Crystal record: La2CuAuZn4Ge2 (Amm2)

This crystal was modelled from LaAuZn2Ge (I4mm; itself a constructed crystal) by replacing 50% of the Au by Cu in an ordered pattern.

How was it computed?
PBEsol: plane-wave DFT (our DFT code), gave the structure
HSE06: hybrid DFT (our DFT code), relaxed for itself
PET-MAD-S 1.6: machine-learned potential, relaxed for itself

Computing times, on virtual CPUs of a shared AMD EPYC server
Method | k-points | One run
PBEsol (our DFT code) | 6×5×6 | 74 s on 1 CPU
r2SCAN (our DFT code) | 6×5×6 | 86 s on 1 CPU
HSE06 (our DFT code) | 6×5×6 | 2.2 min on 6 CPUs
HSE12s (our DFT code) | 6×5×6 | 1.7 min on 6 CPUs
PET-MAD-S 1.6 | n/a | under 1 s on 1 CPU
One run is the wall time to compute the 10-atom cell from scratch, at fixed geometry with those k-points, plus any analysis of its bands, orbitals and charges, which differs between methods.

PBEsol: This metal's shear constants change too much with the k-mesh or smearing to give. HSE06 tends to make a metal's bands too wide and its moments too large, so a GGA is often nearer to measurement. The density of states is a broadened average over interpolated bands, and can be 20% or more from the value at the Fermi level itself.

Where are the atoms?
The crystal is orthorhombic (Amm2). Its primitive cell in fractional coordinates:
a, b, c = 5.968, 5.967, 6.089 Å; α, β, γ = 90°, 119.34°, 90°
Zn 0.0222 0.7348 0.5169
Zn 0.4946 0.2652 0.5169
Zn 0.4946 0.7348 0.5169
Zn 0.0222 0.2652 0.5169
Ge 0.3979 0 0.7959
Ge 0.9025 0.5 0.805
La 0.9986 0 0.9972
La 0.5089 0.5 0.0179
Cu 0.1245 0.5 0.2491
Au 0.6384 0 0.2767

What does the calculation predict?
Formation energy (eV/atom): PBEsol gives −0.536, HSE06 gives −0.576, PET-MAD-S 1.6 gives −0.568
Volume per atom (Å³): PBEsol gives 18.90, HSE06 gives 19.80, PET-MAD-S 1.6 gives 19.38
Bulk modulus (GPa): PBEsol gives 92, PET-MAD-S 1.6 gives 83
Density of states within 0.4 eV of E_F (states/eV per atom): PBEsol gives 0.40, HSE06 gives 0.33

It has no band gap in PBEsol. It has none in HSE06 or HSE12s either. GAM in the program VASP disagrees on the formation energy, giving −0.245 eV/atom.

What is known of its stability?
At 0 K, PBEsol finds no imaginary vibration at the zone centre.